Relaxed structures from a DFT study of these cases:
- (cyclopentadienyl)tris(dimethylamido)hafnium adsorbed on a full inhibitor layer of ethanethiol (bound by EtSH + OH* → C2H5S* + H2O; 3.3 per nm²) on amorphous HfO2 with 6.7 OH per nm²
- the reaction O-H* + HfCp(NMe2)3 → O-Hf(C5H5)(NMe2)2* + HNMe2 (HfCp(NMe2)3 = (cyclopentadienyl)tris(dimethylamido)hafnium) at a full inhibitor layer of ethanethiol (bound by EtSH + OH* → C2H5S* + H2O; 3.3 per nm²) on amorphous HfO2 with 6.7 OH per nm²
- the reaction [C2H5S]* + HfCp(NMe2)3 → NMe2* + [C2H5S]Hf(C5H5)(NMe2)2 (HfCp(NMe2)3 = (cyclopentadienyl)tris(dimethylamido)hafnium) at a full inhibitor layer of ethanethiol (bound by EtSH + OH* → C2H5S* + H2O; 3.3 per nm²) on amorphous HfO2 with 6.7 OH per nm²
- (cyclopentadienyl)tris(dimethylamido)hafnium adsorbed on a full inhibitor layer of ethanethiol (bound by EtSH + OH* → C2H5S* + H2O; 3.3 per nm²), less one molecule per cell, on amorphous HfO2 with 6.7 OH per nm²
- the reaction [C2H5S]* + HfCp(NMe2)3 → NMe2* + [C2H5S]Hf(C5H5)(NMe2)2 (HfCp(NMe2)3 = (cyclopentadienyl)tris(dimethylamido)hafnium) at a full inhibitor layer of ethanethiol (bound by EtSH + OH* → C2H5S* + H2O; 3.3 per nm²), less one molecule per cell, on amorphous HfO2 with 6.7 OH per nm²
- the reaction O-H* + HfCp(NMe2)3 → O-Hf(C5H5)(NMe2)2* + HNMe2 (HfCp(NMe2)3 = (cyclopentadienyl)tris(dimethylamido)hafnium) at a full inhibitor layer of ethanethiol (bound by EtSH + OH* → C2H5S* + H2O; 3.3 per nm²), less one molecule per cell, on amorphous HfO2 with 6.7 OH per nm²

They can include metastable forms and reference structures, such as a clean host or a free molecule. Learned potentials proposed many of the starting structures, and made any amorphous part.

A slab (C17H46Hf29N2O59S4), relaxed in r2SCAN+rVV10 with the first 49 atoms held:
157
Lattice="11.0452 0 0 -0.3012 10.8186 0 0 0 32.5" pbc="T T F"
H 3.936 6.808 6
O 4.147 7.473 6.655
H 0.503 1.544 7.021
H 2.618 3.776 7.005
O 1.034 0.885 7.479
O 1.971 3.436 7.627
H 6.892 8.544 7.691
O 1.544 9.102 7.869
O 9.528 8.735 8.066
Hf 3.057 7.979 8.209
H 4.377 10.627 8.22
O 2.018 6.307 8.3
O 4.565 9.685 8.312
O 6.901 8.257 8.61
Hf -0.088 9.996 8.559
O 10.165 4.413 8.75
Hf 2.333 1.742 8.914
O 4.261 1.958 8.916
Hf 1.026 4.792 8.981
H 6.879 6.044 8.958
O 9.872 0.572 9.287
O 6.962 5.309 9.578
O 7.571 2.533 9.751
Hf 8.725 8.243 9.782
O 1.72 0.124 9.932
Hf 5.617 9.168 10.042
O 1.548 3.061 10.13
Hf 8.717 4.309 10.109
O 3.958 7.954 10.117
Hf 5.618 2.347 10.356
O 9.403 6.454 10.389
O 10.53 9.066 10.431
O 5.564 0.263 10.567
Hf 8.797 1.012 10.78
O 7.66 9.826 10.836
O 0.983 5.385 10.872
O 5.046 4.194 10.951
O 6.887 7.56 10.973
O 9.74 2.813 11.216
Hf 6.206 5.764 11.69
O 1.466 8.172 11.661
Hf 0.733 10.249 11.7
Hf -0.152 6.857 11.828
Hf 0.517 3.438 11.92
O 7.726 4.499 11.956
O 4.279 2.079 12.061
O 6.846 1.814 12.203
Hf 3.387 7.977 12.179
O 5.192 9.052 12.168
O 9.987 0.195 12.252
O 1.024 1.505 12.368
O 4.186 6.143 12.364
O 10.271 5.032 12.598
O 2.808 10.187 12.592
Hf 5.143 0.308 12.676
Hf 7.373 8.704 12.74
Hf 4.045 3.955 12.828
O 9.39 8.121 12.795
O 2.056 4.126 13.169
O 6.804 6.865 13.405
O 6.676 10.448 13.521
Hf 7.415 3.175 13.575
O 5.795 4.353 13.623
O 0.437 9.907 13.709
O 0.374 6.857 13.897
Hf 10.8 1.073 13.997
O -0.031 3.154 14.228
O 3.031 8.075 14.25
O 8.859 1.778 14.277
O 4.445 0.141 14.64
O 3.786 2.768 14.648
Hf 10.245 5.146 14.581
Hf 10.146 8.598 14.742
Hf 2.23 10.075 14.747
O 8.255 4.73 14.845
O 7.88 8.709 14.926
O 6.486 1.878 15.002
Hf 7.922 0.216 15.144
O 1.571 1.179 15.111
Hf 1.899 3.365 15.11
H 4.828 7.262 15.145
Hf 7.471 6.647 15.292
O 9.603 10.523 15.35
O 3.253 5.225 15.377
Hf 1.903 6.795 15.388
O 9.498 6.834 15.603
O 0.764 5.041 15.832
O 5.419 6.898 15.827
O 0.917 8.612 15.811
Hf 4.751 1.658 15.989
H 6.392 3.687 16.495
O 5.474 3.59 16.779
Hf 4.45 5.423 17.074
O 2.93 7.026 17.159
S 3.275 10.316 17.186
S 6.922 0.606 17.435
H 0.071 1.866 17.548
S 2.854 3.094 17.515
H 10.877 3.624 17.549
H 3.065 7.9 17.553
S 7.029 6.12 17.771
H 1.52 0.48 17.872
H 7.972 3.899 17.934
H 8.691 9.305 17.873
H 6.177 9.122 18.008
C 0.123 2.77 18.161
H 9.17 5.174 18.19
H 0.817 8.838 18.153
C 8.157 4.849 18.443
C 1.941 10.668 18.386
C 6.713 9.935 18.5
C 1.502 2.987 18.757
C 8.158 9.571 18.789
C 1.268 9.432 18.948
H 10.432 2.664 18.963
O 4.185 5.502 19.008
H 2.709 0.429 19.183
H 1.57 3.926 19.307
H 1.425 6.554 19.32
H 8.685 10.406 19.254
H 6.176 10.184 19.417
H 1.768 2.192 19.45
H 8.206 8.71 19.459
H 1.97 8.805 19.498
H 0.48 9.73 19.646
H 0.117 5.486 19.842
C 7.984 4.697 19.943
H 4.109 8.706 19.864
H 4.06 3.072 20.034
H 6.955 4.427 20.195
C 0.92 6.152 20.204
H 8.648 3.916 20.324
H 6.444 7.488 20.274
H 8.227 5.628 20.46
H 0.422 6.987 20.725
H 5.474 2.398 20.846
C 4.395 8.191 20.771
Hf 3.88 5.734 20.897
C 4.487 2.856 21.018
C 5.646 7.569 20.996
N 1.85 5.438 21.052
H 3.854 2.098 21.507
H 0.425 4.044 21.744
N 4.59 4.063 21.824
C 3.598 8.009 21.928
C 1.166 4.765 22.131
H 2.586 8.361 22.067
C 5.622 6.998 22.286
H 6.423 6.434 22.74
H 1.876 4.217 22.753
H 0.614 5.466 22.779
C 4.357 7.268 22.865
H 6.262 3.424 22.951
C 5.226 3.775 23.087
H 4.691 2.98 23.628
H 5.246 4.655 23.729
H 4.022 6.955 23.843

A slab (C8H30Hf28O59S4), relaxed in r2SCAN+rVV10 with the first 49 atoms held:
129
Lattice="11.0452 0 0 -0.3012 10.8186 0 0 0 30" pbc="T T F"
H 3.936 6.808 6
O 4.147 7.473 6.655
H 0.503 1.544 7.021
H 2.618 3.776 7.005
O 1.034 0.885 7.479
O 1.971 3.436 7.627
H 6.892 8.544 7.691
O 1.544 9.102 7.87
O 9.528 8.735 8.066
Hf 3.057 7.979 8.209
H 4.377 10.627 8.22
O 2.018 6.307 8.3
O 4.565 9.685 8.312
O 6.901 8.257 8.61
Hf -0.088 9.996 8.559
O 10.165 4.413 8.75
Hf 2.333 1.742 8.914
O 4.261 1.958 8.916
Hf 1.026 4.792 8.981
H 6.879 6.044 8.958
O 9.872 0.572 9.287
O 6.962 5.309 9.578
O 7.571 2.533 9.751
Hf 8.725 8.243 9.782
O 1.72 0.124 9.932
Hf 5.617 9.168 10.042
O 1.548 3.061 10.13
Hf 8.717 4.309 10.109
O 3.958 7.954 10.117
Hf 5.618 2.347 10.356
O 9.403 6.454 10.389
O 10.53 9.066 10.431
O 5.564 0.263 10.567
Hf 8.797 1.012 10.78
O 7.66 9.826 10.836
O 0.983 5.385 10.872
O 5.046 4.194 10.951
O 6.887 7.56 10.973
O 9.74 2.813 11.216
Hf 6.206 5.764 11.69
O 1.466 8.172 11.661
Hf 0.733 10.249 11.7
Hf -0.152 6.857 11.828
Hf 0.517 3.438 11.92
O 7.726 4.499 11.956
O 4.279 2.079 12.061
O 6.846 1.814 12.203
Hf 3.387 7.977 12.179
O 5.192 9.052 12.168
O 9.968 0.187 12.26
O 1.005 1.499 12.357
O 4.175 6.15 12.357
O 10.281 5.032 12.609
O 2.801 10.185 12.593
Hf 5.133 0.317 12.682
Hf 7.376 8.716 12.736
Hf 4.022 3.962 12.799
O 9.395 8.114 12.799
O 2.04 4.135 13.186
O 6.815 6.873 13.396
O 6.658 10.448 13.543
Hf 7.375 3.185 13.601
O 5.773 4.396 13.609
O 0.425 9.89 13.71
O 0.398 6.847 13.909
Hf 10.776 1.07 13.99
O 8.838 1.794 14.28
O -0.027 3.138 14.26
O 3.038 8.062 14.267
O 3.794 2.78 14.536
O 4.418 0.161 14.643
Hf 10.278 5.123 14.591
Hf 10.132 8.608 14.742
Hf 2.225 10.089 14.742
O 8.277 4.739 14.822
O 7.897 8.704 14.916
O 6.456 1.93 15.039
O 1.574 1.155 15.052
Hf 1.932 3.314 15.144
Hf 7.882 0.257 15.154
H 4.879 7.506 15.162
Hf 7.502 6.657 15.267
O 9.576 10.534 15.35
O 3.29 5.21 15.448
Hf 1.885 6.829 15.413
O 9.518 6.828 15.603
O 0.817 5.023 15.849
O 5.465 7.078 15.812
O 0.911 8.595 15.834
Hf 4.628 1.712 15.998
O 2.853 2.655 16.926
O 5.332 3.609 16.862
H 6.296 3.592 16.886
Hf 4.511 5.551 16.937
O 3.036 7.114 17.164
S 3.12 10.408 17.222
S 6.769 0.553 17.413
H 8.149 3.932 17.419
H 1.163 0.346 17.508
H 3.161 8.039 17.452
H 2.954 3.208 17.734
S 7.038 6.059 17.746
H 6.025 9.038 17.807
H 8.511 9.301 18.129
C 1.928 0.005 18.206
C 8.106 4.652 18.244
H 9.11 5.069 18.347
H 0.852 5.503 18.312
H 0.88 8.805 18.381
C 6.433 9.841 18.422
H 2.202 0.849 18.839
C 7.814 9.501 18.948
C 1.15 9.641 19.027
S 3.655 4.731 19.157
H 5.728 10.031 19.231
H 6.625 3.607 19.429
C 0.949 5.411 19.396
C 7.635 4.004 19.531
H 8.219 10.321 19.543
H 2.563 6.833 19.588
H 7.766 8.603 19.567
H 0.267 9.923 19.608
H 0.725 4.376 19.665
H 1.92 9.309 19.727
H 8.303 3.179 19.791
C 2.343 5.8 19.856
H 0.202 6.058 19.868
H 7.633 4.724 20.35
H 2.433 5.705 20.939

A slab (C8H30Hf28O59S4), relaxed in r2SCAN+rVV10 with the first 49 atoms held:
129
Lattice="11.0452 0 0 -0.3012 10.8186 0 0 0 30" pbc="T T F"
H 3.936 6.808 6
O 4.147 7.473 6.655
H 0.503 1.544 7.021
H 2.618 3.776 7.005
O 1.034 0.885 7.479
O 1.971 3.436 7.627
H 6.892 8.544 7.691
O 1.544 9.102 7.87
O 9.528 8.735 8.066
Hf 3.057 7.979 8.209
H 4.377 10.627 8.22
O 2.018 6.307 8.3
O 4.565 9.685 8.312
O 6.901 8.257 8.61
Hf -0.088 9.996 8.559
O 10.165 4.413 8.75
Hf 2.333 1.742 8.914
O 4.261 1.958 8.916
Hf 1.026 4.792 8.981
H 6.879 6.044 8.958
O 9.872 0.572 9.287
O 6.962 5.309 9.578
O 7.571 2.533 9.751
Hf 8.725 8.243 9.782
O 1.72 0.124 9.932
Hf 5.617 9.168 10.042
O 1.548 3.061 10.13
Hf 8.717 4.309 10.109
O 3.958 7.954 10.117
Hf 5.618 2.347 10.356
O 9.403 6.454 10.389
O 10.53 9.066 10.431
O 5.564 0.263 10.567
Hf 8.797 1.012 10.78
O 7.66 9.826 10.836
O 0.983 5.385 10.872
O 5.046 4.194 10.951
O 6.887 7.56 10.973
O 9.74 2.813 11.216
Hf 6.206 5.764 11.69
O 1.466 8.172 11.661
Hf 0.733 10.249 11.7
Hf -0.152 6.857 11.828
Hf 0.517 3.438 11.92
O 7.726 4.499 11.956
O 4.279 2.079 12.061
O 6.846 1.814 12.203
Hf 3.387 7.977 12.179
O 5.192 9.052 12.168
O 9.968 0.187 12.26
O 1.005 1.499 12.357
O 4.175 6.15 12.357
O 10.281 5.032 12.609
O 2.802 10.184 12.593
Hf 5.133 0.317 12.681
Hf 7.376 8.716 12.736
Hf 4.022 3.962 12.798
O 9.396 8.114 12.799
O 2.039 4.135 13.186
O 6.816 6.874 13.396
O 6.659 10.448 13.543
Hf 7.375 3.185 13.601
O 5.773 4.396 13.609
O 0.425 9.89 13.71
O 0.399 6.846 13.909
Hf 10.777 1.07 13.99
O 8.838 1.795 14.28
O -0.027 3.138 14.26
O 3.038 8.062 14.267
O 3.795 2.78 14.535
O 4.418 0.162 14.642
Hf 10.278 5.123 14.591
Hf 10.132 8.608 14.743
Hf 2.226 10.089 14.742
O 8.276 4.74 14.822
O 7.899 8.704 14.916
O 6.457 1.931 15.039
O 1.574 1.155 15.052
Hf 1.932 3.315 15.144
Hf 7.883 0.258 15.155
H 4.878 7.502 15.158
Hf 7.503 6.657 15.267
O 3.289 5.21 15.448
Hf 1.884 6.829 15.413
O 9.576 10.535 15.35
O 9.519 6.828 15.604
O 5.465 7.077 15.81
O 0.911 8.596 15.835
O 0.817 5.023 15.85
Hf 4.629 1.712 15.997
O 2.855 2.656 16.925
O 5.334 3.61 16.86
H 6.297 3.595 16.883
Hf 4.511 5.551 16.936
O 3.036 7.114 17.165
S 3.122 10.41 17.222
S 6.77 0.554 17.413
H 8.144 3.931 17.419
H 1.164 0.349 17.507
H 3.162 8.038 17.453
H 2.954 3.209 17.734
S 7.039 6.061 17.746
H 6.023 9.039 17.81
H 8.513 9.301 18.119
C 1.929 0.008 18.205
C 8.108 4.654 18.241
H 9.114 5.069 18.334
H 0.863 5.545 18.322
H 0.892 8.804 18.38
C 6.436 9.842 18.423
H 2.204 0.852 18.838
C 7.82 9.499 18.942
C 1.152 9.643 19.026
S 3.66 4.729 19.156
H 5.736 10.033 19.236
H 6.637 3.609 19.438
C 0.962 5.44 19.404
C 7.646 4.011 19.534
H 8.228 10.318 19.536
H 2.593 6.84 19.603
H 7.774 8.6 19.56
H 0.262 9.922 19.598
H 0.727 4.404 19.66
H 1.918 9.319 19.733
H 8.319 3.192 19.797
C 2.361 5.808 19.864
H 0.224 6.088 19.884
H 7.644 4.736 20.348
H 2.451 5.705 20.946

A slab (C19H53Hf29N3O59S4), relaxed in r2SCAN+rVV10 with the first 49 atoms held:
167
Lattice="11.0452 0 0 -0.3012 10.8186 0 0 0 32.5" pbc="T T F"
H 3.936 6.808 6
O 4.147 7.473 6.655
H 0.503 1.544 7.021
H 2.618 3.776 7.005
O 1.034 0.885 7.479
O 1.971 3.436 7.627
H 6.892 8.544 7.691
O 1.544 9.102 7.869
O 9.528 8.735 8.066
Hf 3.057 7.979 8.209
H 4.377 10.627 8.22
O 2.018 6.307 8.3
O 4.565 9.685 8.312
O 6.901 8.257 8.61
Hf -0.088 9.996 8.559
O 10.165 4.413 8.75
Hf 2.333 1.742 8.914
O 4.261 1.958 8.916
Hf 1.026 4.792 8.981
H 6.879 6.044 8.958
O 9.872 0.572 9.287
O 6.962 5.309 9.578
O 7.571 2.533 9.751
Hf 8.725 8.243 9.782
O 1.72 0.124 9.932
Hf 5.617 9.168 10.042
O 1.548 3.061 10.13
Hf 8.717 4.309 10.109
O 3.958 7.954 10.117
Hf 5.618 2.347 10.356
O 9.403 6.454 10.389
O 10.53 9.066 10.431
O 5.564 0.263 10.567
Hf 8.797 1.012 10.78
O 7.66 9.826 10.836
O 0.983 5.385 10.872
O 5.046 4.194 10.951
O 6.887 7.56 10.973
O 9.74 2.813 11.216
Hf 6.206 5.764 11.69
O 1.466 8.172 11.661
Hf 0.733 10.249 11.7
Hf -0.152 6.857 11.828
Hf 0.517 3.438 11.92
O 7.726 4.499 11.956
O 4.279 2.079 12.061
O 6.846 1.814 12.203
Hf 3.387 7.977 12.179
O 5.192 9.052 12.168
O 9.971 0.192 12.261
O 1.01 1.501 12.359
O 4.176 6.147 12.357
O 10.276 5.027 12.603
O 2.804 10.186 12.59
Hf 5.133 0.314 12.679
Hf 7.375 8.715 12.738
Hf 4.025 3.962 12.802
O 9.391 8.116 12.799
O 2.042 4.135 13.191
O 6.809 6.874 13.401
O 6.664 10.453 13.538
Hf 7.384 3.184 13.593
O 5.777 4.385 13.61
O 0.427 9.896 13.707
O 0.386 6.841 13.901
Hf 10.789 1.075 13.996
O 8.846 1.797 14.286
O -0.018 3.146 14.259
O 3.036 8.064 14.252
O 4.426 0.165 14.642
O 3.796 2.781 14.552
Hf 10.265 5.129 14.588
Hf 10.139 8.605 14.743
Hf 2.233 10.079 14.733
O 8.265 4.744 14.82
O 7.886 8.71 14.923
O 1.58 1.157 15.062
O 6.472 1.929 15.052
Hf 7.89 0.252 15.152
Hf 1.934 3.348 15.154
H 4.861 7.452 15.207
Hf 7.486 6.664 15.275
Hf 1.898 6.802 15.398
O 9.582 10.533 15.355
O 3.247 5.192 15.458
O 9.507 6.832 15.603
O 5.46 7.024 15.846
O 0.91 8.593 15.812
O 0.778 5.025 15.872
Hf 4.643 1.715 15.991
H 6.345 3.603 16.715
O 2.949 2.753 16.933
O 5.392 3.586 16.861
Hf 4.505 5.503 17.012
H 8.154 3.947 17.141
O 3.042 7.139 17.089
H 0.456 2.055 17.225
S 3.118 10.361 17.225
H 1.069 -0.001 17.296
H 9.85 2.678 17.307
S 6.775 0.496 17.426
H 3.195 8.065 17.358
H 6.106 8.945 17.696
S 7.077 6.009 17.766
C 10.698 2.338 17.908
H 2.665 2.729 17.868
C 8.18 4.573 18.038
H 9.186 4.992 18.089
C 1.508 10.614 18.068
H 8.566 9.312 18.151
H 0.351 4.33 18.318
H 0.933 8.544 18.29
H 10.398 1.42 18.419
C 6.451 9.737 18.362
H 1.911 0.69 18.683
C 0.102 3.42 18.871
C 1.082 9.429 18.908
C 7.819 9.428 18.942
N 3.954 5.382 18.999
H 5.701 9.858 19.145
H 6.835 3.361 19.205
H 4.888 3.512 19.299
C 7.84 3.763 19.271
H 2.786 7.112 19.276
H 8.514 2.91 19.353
H 0.133 9.662 19.404
H 7.783 8.492 19.504
H 10.374 3.669 19.593
H 8.15 10.229 19.606
H 1.815 9.203 19.682
S 1.625 3.032 19.8
C 4.584 4.395 19.861
C 3.306 6.355 19.855
H 7.915 4.367 20.178
H 3.637 10.618 20.191
H 5.47 4.81 20.367
H 9.698 1.316 20.491
H 2.571 5.861 20.508
H 4.037 6.857 20.513
H 3.888 4.064 20.643
H 3.882 1.473 20.746
C 3.864 0.43 21.089
C 10.073 1.325 21.503
H 2.548 8.868 21.604
H 4.767 0.274 21.697
N 2.651 0.141 21.848
H 10.344 10.023 21.835
Hf 1.496 1.789 21.934
H 9.88 3.471 22.079
C 10.563 0.212 22.215
C 10.169 2.463 22.344
C 2.376 9.62 22.386
H 1.409 4.626 22.656
H 3.09 5.078 22.92
H 1.436 9.383 22.883
N 2.704 3.005 23.022
H 3.188 9.507 23.12
C 2.302 4.381 23.239
H 4.748 3.314 23.431
C 10.979 0.659 23.494
H 4.181 1.643 23.614
C 10.719 2.051 23.578
C 3.906 2.687 23.759
H 0.364 0.049 24.275
H 2.086 4.583 24.299
H 10.926 2.684 24.427
H 3.777 2.859 24.839

A slab (C8H31Hf28NO59S3), relaxed in r2SCAN+rVV10 with the first 49 atoms held:
130
Lattice="11.0452 0 0 -0.3012 10.8186 0 0 0 32.5" pbc="T T F"
H 3.936 6.808 6
O 4.147 7.473 6.655
H 0.503 1.544 7.021
H 2.618 3.776 7.005
O 1.034 0.885 7.479
O 1.971 3.436 7.627
H 6.892 8.544 7.691
O 1.544 9.102 7.869
O 9.528 8.735 8.066
Hf 3.057 7.979 8.209
H 4.377 10.627 8.22
O 2.018 6.307 8.3
O 4.565 9.685 8.312
O 6.901 8.257 8.61
Hf -0.088 9.996 8.559
O 10.165 4.413 8.75
Hf 2.333 1.742 8.914
O 4.261 1.958 8.916
Hf 1.026 4.792 8.981
H 6.879 6.044 8.958
O 9.872 0.572 9.287
O 6.962 5.309 9.578
O 7.571 2.533 9.751
Hf 8.725 8.243 9.782
O 1.72 0.124 9.932
Hf 5.617 9.168 10.042
O 1.548 3.061 10.13
Hf 8.717 4.309 10.109
O 3.958 7.954 10.117
Hf 5.618 2.347 10.356
O 9.403 6.454 10.389
O 10.53 9.066 10.431
O 5.564 0.263 10.567
Hf 8.797 1.012 10.78
O 7.66 9.826 10.836
O 0.983 5.385 10.872
O 5.046 4.194 10.951
O 6.887 7.56 10.973
O 9.74 2.813 11.216
Hf 6.206 5.764 11.69
O 1.466 8.172 11.661
Hf 0.733 10.249 11.7
Hf -0.152 6.857 11.828
Hf 0.517 3.438 11.92
O 7.726 4.499 11.956
O 4.279 2.079 12.061
O 6.846 1.814 12.203
Hf 3.387 7.977 12.179
O 5.192 9.052 12.168
O 9.973 0.19 12.259
O 1.009 1.501 12.362
O 4.179 6.153 12.361
O 10.279 5.031 12.613
O 2.802 10.185 12.593
Hf 5.13 0.317 12.682
Hf 7.378 8.716 12.736
Hf 4.021 3.962 12.799
O 9.398 8.119 12.798
O 2.037 4.138 13.187
O 6.828 6.869 13.396
O 6.66 10.449 13.539
Hf 7.383 3.185 13.589
O 5.775 4.391 13.607
O 0.427 9.895 13.713
O 0.391 6.847 13.912
Hf 10.781 1.072 13.994
O 8.841 1.794 14.274
O -0.026 3.141 14.266
O 3.033 8.064 14.264
O 3.787 2.772 14.521
O 4.419 0.159 14.644
Hf 10.271 5.123 14.597
Hf 10.13 8.607 14.744
Hf 2.225 10.086 14.746
O 8.267 4.736 14.84
O 7.894 8.705 14.916
O 6.459 1.926 15.024
O 1.576 1.161 15.068
Hf 1.935 3.32 15.148
H 4.876 7.485 15.141
Hf 7.881 0.261 15.151
Hf 7.489 6.662 15.273
O 9.574 10.535 15.349
O 3.272 5.206 15.44
Hf 1.883 6.825 15.411
O 9.51 6.83 15.61
O 5.462 7.066 15.797
O 0.91 8.598 15.833
O 0.804 5.026 15.864
Hf 4.626 1.717 15.989
H 6.333 3.632 16.501
O 5.403 3.625 16.76
O 2.895 2.693 16.943
Hf 4.5 5.522 16.947
O 3.026 7.104 17.16
S 3.12 10.423 17.226
S 6.769 0.565 17.417
H 1.183 0.415 17.522
H 3.138 8.017 17.479
H 3.104 3.393 17.627
H 8.99 4.793 17.737
S 7 6.109 17.785
H 6.044 9.04 17.781
C 1.936 0.034 18.214
H 7.602 3.808 18.217
H 8.517 9.341 18.185
H 0.813 8.862 18.328
C 8.101 4.767 18.371
C 6.422 9.845 18.413
H 1.712 5.63 18.597
N 3.623 4.747 18.693
H 2.229 0.856 18.868
C 7.789 9.518 18.981
C 1.122 9.662 19.002
H 5.366 3.672 19.217
H 5.688 10.018 19.2
C 2.363 5.133 19.312
H 7.734 8.611 19.586
H 0.259 9.956 19.604
H 8.161 10.336 19.601
C 4.418 3.987 19.652
H 1.837 4.246 19.695
H 1.889 9.272 19.676
C 8.473 4.958 19.829
H 3.883 3.081 19.978
H 8.979 5.912 19.98
H 9.144 4.157 20.149
H 2.518 5.81 20.163
H 7.587 4.937 20.465
H 4.63 4.579 20.553

A molecule (C11H22HfN2S), relaxed in r2SCAN+rVV10:
37
C11H22HfN2S
C -1.824 -0.191 -2.996
C -1.909 1.246 -2.515
S -0.443 1.788 -1.558
H -2.697 -0.45 -3.602
H -0.928 -0.342 -3.599
H -1.774 -0.886 -2.154
H -1.969 1.928 -3.365
H -2.803 1.409 -1.912
Hf 0 0.246 0.316
C -1.138 0.138 2.522
C -2.014 0.843 1.667
C -2.498 -0.062 0.689
C -1.921 -1.323 0.939
C -1.067 -1.201 2.062
H -0.599 0.549 3.362
H -2.265 1.891 1.733
H -3.188 0.175 -0.105
H -2.081 -2.217 0.356
H -0.469 -1.986 2.499
C 1.924 -1.04 -1.424
N 0.917 -1.397 -0.429
C 0.804 -2.832 -0.325
H 2.033 0.045 -1.507
H 2.905 -1.459 -1.16
H 1.652 -1.415 -2.42
H 0.087 -3.116 0.443
H 0.482 -3.28 -1.277
H 1.771 -3.287 -0.068
C 2.905 0.926 1.326
N 1.526 1.309 1.116
C 1.242 2.608 1.693
H 3.155 0.901 2.397
H 3.097 -0.064 0.912
H 3.592 1.639 0.849
H 0.198 2.89 1.531
H 1.858 3.39 1.228
H 1.44 2.626 2.776

A slab (C17H49Hf29N3O60S3), relaxed in r2SCAN+rVV10 with the first 49 atoms held:
161
Lattice="11.0452 0 0 -0.3012 10.8186 0 0 0 32.5" pbc="T T F"
H 3.936 6.808 6
O 4.147 7.473 6.655
H 0.503 1.544 7.021
H 2.618 3.776 7.005
O 1.034 0.885 7.479
O 1.971 3.436 7.627
H 6.892 8.544 7.691
O 1.544 9.102 7.869
O 9.528 8.735 8.066
Hf 3.057 7.979 8.209
H 4.377 10.627 8.22
O 2.018 6.307 8.3
O 4.565 9.685 8.312
O 6.901 8.257 8.61
Hf -0.088 9.996 8.559
O 10.165 4.413 8.75
Hf 2.333 1.742 8.914
O 4.261 1.958 8.916
Hf 1.026 4.792 8.981
H 6.879 6.044 8.958
O 9.872 0.572 9.287
O 6.962 5.309 9.578
O 7.571 2.533 9.751
Hf 8.725 8.243 9.782
O 1.72 0.124 9.932
Hf 5.617 9.168 10.042
O 1.548 3.061 10.13
Hf 8.717 4.309 10.109
O 3.958 7.954 10.117
Hf 5.618 2.347 10.356
O 9.403 6.454 10.389
O 10.53 9.066 10.431
O 5.564 0.263 10.567
Hf 8.797 1.012 10.78
O 7.66 9.826 10.836
O 0.983 5.385 10.872
O 5.046 4.194 10.951
O 6.887 7.56 10.973
O 9.74 2.813 11.216
Hf 6.206 5.764 11.69
O 1.466 8.172 11.661
Hf 0.733 10.249 11.7
Hf -0.152 6.857 11.828
Hf 0.517 3.438 11.92
O 7.726 4.499 11.956
O 4.279 2.079 12.061
O 6.846 1.814 12.203
Hf 3.387 7.977 12.179
O 5.192 9.052 12.168
O 9.969 0.189 12.258
O 1.005 1.501 12.358
O 4.186 6.155 12.367
O 10.279 5.033 12.609
O 2.801 10.188 12.586
Hf 5.132 0.317 12.679
Hf 7.382 8.713 12.737
Hf 4.026 3.961 12.805
O 9.399 8.124 12.796
O 2.041 4.133 13.185
O 6.863 6.851 13.389
O 6.664 10.449 13.536
Hf 7.386 3.183 13.599
O 5.778 4.395 13.622
O 0.423 9.894 13.712
O 0.385 6.852 13.912
Hf 10.775 1.071 13.993
O 8.84 1.791 14.28
O -0.027 3.144 14.261
O 3.03 8.071 14.257
O 3.792 2.773 14.529
O 4.422 0.164 14.637
Hf 10.273 5.125 14.59
Hf 10.125 8.605 14.744
Hf 2.223 10.096 14.739
O 8.283 4.721 14.831
O 7.887 8.703 14.921
H 4.827 7.564 15.039
O 1.574 1.165 15.052
O 6.474 1.932 15.053
Hf 1.934 3.314 15.143
Hf 7.879 0.248 15.152
Hf 7.469 6.643 15.276
O 9.573 10.53 15.347
O 3.304 5.223 15.417
Hf 1.885 6.83 15.409
O 9.488 6.828 15.61
O 5.427 7.172 15.698
O 0.823 5.032 15.844
O 0.906 8.593 15.831
Hf 4.639 1.717 15.996
H 6.311 3.622 16.712
O 5.353 3.623 16.825
Hf 4.59 5.612 16.841
O 2.893 2.678 16.922
O 3.069 7.138 17.126
O 6.766 5.898 17.152
S 3.103 10.436 17.205
S 6.726 0.451 17.409
H 9.585 3.076 17.399
H 3.18 8.064 17.413
H 1.203 0.526 17.517
H 5.712 8.98 17.573
H 2.974 3.223 17.728
H 7.275 5.377 17.787
H 8.237 8.968 17.857
H 9.888 5.729 17.97
H 0.857 4.244 18.139
C 1.935 0.084 18.195
H 0.766 8.933 18.246
C 10.185 2.832 18.268
H 0.236 6.756 18.285
C 6.226 9.655 18.258
H 9.649 7.393 18.501
C 10.27 6.499 18.644
C 0.358 3.437 18.651
C 7.556 9.084 18.704
H 2.264 0.868 18.874
C 1.069 9.714 18.942
S 3.805 4.867 19.109
H 5.562 9.841 19.103
H 8.994 1.208 19.205
C 9.859 1.851 19.24
H 2.092 6.555 19.234
H 7.409 8.099 19.157
H 6.041 3.258 19.365
H 8.05 9.727 19.435
H 0.191 10.019 19.516
H 1.804 9.298 19.635
H 7.263 2.117 19.937
C 0.787 2.828 19.855
H 4.187 7.769 19.852
H 6.367 5.741 19.99
C 2.786 6.124 19.953
N 10.251 6.054 20.019
C 10.88 1.845 20.216
C 6.764 3.057 20.164
N 7.726 4.133 20.323
H 1.698 3.07 20.384
Hf 9.764 4.121 20.456
C 3.634 7.201 20.605
C 7.064 5.361 20.748
H 2.198 5.588 20.702
H 0.503 7.561 20.757
H 9.83 7.955 20.837
C 10.553 7.129 20.937
H 7.797 6.141 20.969
H 10.92 1.215 21.093
H 6.178 2.919 21.086
H 3.005 7.9 21.163
H 4.358 6.767 21.297
H 6.464 5.188 21.656
H 10.517 6.771 21.967
H 1.037 4.284 22.336
N 9.99 4.083 22.478
H 7.976 3.857 23.013
C 0.258 4.12 23.086
C 8.961 3.9 23.479
H 0.495 3.185 23.617
H 0.338 4.938 23.818
H 9.11 2.969 24.047
H 8.96 4.724 24.209
